Relaxed surfaces of YZnSi (P63/mmc)

Miller indices refer to the conventional cell with roughly a = 4.1 Å, c = 8.0 Å. A slab's termination, or an adsorbate's site, needn't be the most stable one. Unless it was free, the lattice is the bulk crystal's, which may come from another functional.

A (10-12) slab (10 Si, 10 Y and 10 Zn atoms), relaxed in r2SCAN:
30
Lattice="4.0803 0 0 0 10.7732 0 0 0 26.8572" pbc="T T F"
Zn 0 9.47 7.702
Si 2.04 4.061 7.818
Y 2.04 0.79 8.141
Y 0 6.11 8.141
Si 2.04 8.428 8.435
Zn 0 3.113 8.515
Si 0 1.498 10.303
Zn 2.04 6.906 10.303
Y 0 9.176 10.743
Y 2.04 3.784 10.813
Zn 2.04 0.736 11.208
Si 0 6.134 11.229
Zn 0 4.575 12.991
Si 2.04 9.937 12.953
Y 0 1.501 13.429
Y 2.04 6.888 13.429
Si 2.04 3.838 13.904
Zn 0 9.2 13.866
Zn 2.04 2.266 15.649
Si 0 7.641 15.628
Y 2.04 9.991 16.044
Y 0 4.599 16.114
Si 0 1.504 16.554
Zn 2.04 6.869 16.554
Zn 0 10.662 18.342
Si 2.04 5.347 18.422
Y 2.04 2.212 18.716
Y 0 7.665 18.716
Si 2.04 9.714 19.039
Zn 0 4.305 19.155

A (0001) slab (4 Si, 4 Y and 4 Zn atoms), relaxed in r2SCAN with the first 6 atoms held:
12
Lattice="4.0803 0 0 -2.0401 3.5336 0 0 0 29.5295" pbc="T T F"
Zn 2.04 1.178 11.716
Si 0 2.356 11.716
Y 0 0 13.748
Si 2.04 1.178 15.781
Zn 0 2.356 15.781
Y 0 0 17.814
Zn 0 2.356 7.657
Si 2.04 1.178 7.956
Y 0 0 9.609
Si 0 2.356 19.78
Zn 2.04 1.178 19.965
Y 0 0 21.737

A (10-13) slab (20 Si, 20 Y and 20 Zn atoms), relaxed in r2SCAN:
60
Lattice="4.0803 0 0 0 26.7204 0 0 0 26.053" pbc="T T F"
Y 0 2.659 7.874
Si 0 5.838 8.116
Si 2.04 19.469 8.314
Zn 2.04 4.691 8.383
Zn 0 18.238 8.688
Y 0 21.322 8.672
Y 2.04 7.746 8.833
Zn 0 24.595 8.881
Zn 2.04 11.09 9.007
Si 2.04 23.425 9.513
Si 0 9.933 9.568
Y 0 13.022 9.818
Y 2.04 26.469 9.808
Si 2.04 2.825 9.997
Si 0 16.195 10.036
Zn 2.04 15.208 10.638
Zn 0 1.859 10.702
Zn 2.04 21.327 10.838
Y 2.04 18.214 10.945
Y 0 4.943 10.954
Zn 0 8.04 11.06
Si 0 20.548 11.843
Si 2.04 7.151 11.889
Y 0 23.569 11.865
Y 2.04 10.186 11.984
Si 2.04 13.329 12.092
Si 0 26.689 12.089
Zn 0 12.382 12.827
Zn 2.04 25.794 12.84
Y 2.04 2.145 13.027
Y 0 15.505 13.027
Zn 2.04 5.216 13.213
Zn 0 18.628 13.226
Si 0 4.321 13.964
Si 2.04 17.682 13.961
Y 2.04 20.824 14.069
Y 0 7.441 14.188
Si 0 10.462 14.21
Si 2.04 23.859 14.164
Zn 0 22.97 14.993
Y 2.04 12.796 15.108
Y 0 26.067 15.1
Zn 2.04 9.683 15.215
Zn 0 2.431 15.351
Zn 2.04 15.802 15.415
Si 0 14.815 16.017
Si 2.04 1.464 16.056
Y 2.04 4.541 16.245
Y 0 17.988 16.235
Si 2.04 7.586 16.54
Si 0 21.077 16.485
Zn 2.04 19.921 17.046
Zn 0 6.415 17.172
Y 2.04 23.264 17.22
Y 0 9.688 17.381
Zn 0 12.772 17.365
Si 2.04 11.541 17.739
Zn 2.04 26.319 17.67
Si 0 25.172 17.937
Y 0 1.63 18.179

A (11-24) slab (16 Si, 16 Y and 16 Zn atoms), relaxed in r2SCAN:
48
Lattice="7.0673 0 0 0 11.52 0 0 0 25.3799" pbc="T T F"
Si 5.92 3.047 7.683
Si 1.148 8.807 7.683
Y 0.08 0.016 7.763
Zn 1.215 3.133 7.799
Y 6.987 5.776 7.763
Zn 5.853 8.893 7.799
Zn 4.729 1.438 8.978
Zn 2.338 7.198 8.978
Si 2.357 1.412 9.056
Y 3.631 4.269 9.078
Si 4.71 7.172 9.056
Y 3.436 10.029 9.078
Si 1.187 5.743 10.507
Si 5.88 11.503 10.507
Zn 1.18 0.015 10.592
Y 7.051 2.822 10.59
Zn 5.888 5.775 10.592
Y 0.016 8.582 10.59
Y 3.552 1.398 11.94
Zn 2.352 4.283 11.929
Y 3.515 7.158 11.94
Zn 4.715 10.043 11.929
Si 4.712 4.266 11.975
Si 2.355 10.026 11.975
Si 1.179 2.856 13.405
Y 0.018 5.724 13.44
Si 5.889 8.616 13.405
Y 7.049 11.484 13.44
Zn 5.886 2.839 13.45
Zn 1.182 8.599 13.45
Zn 2.354 1.347 14.788
Y 3.517 4.3 14.79
Zn 4.713 7.107 14.788
Y 3.55 10.06 14.79
Si 4.721 1.379 14.873
Si 2.347 7.139 14.873
Y 0.097 2.853 16.302
Si 5.891 5.71 16.324
Y 6.97 8.613 16.302
Si 1.176 11.47 16.324
Zn 1.196 5.684 16.402
Zn 5.872 11.444 16.402
Y 3.454 1.346 17.617
Zn 4.748 3.989 17.581
Y 3.614 7.106 17.617
Zn 2.319 9.749 17.581
Si 2.386 4.075 17.697
Si 4.681 9.835 17.697
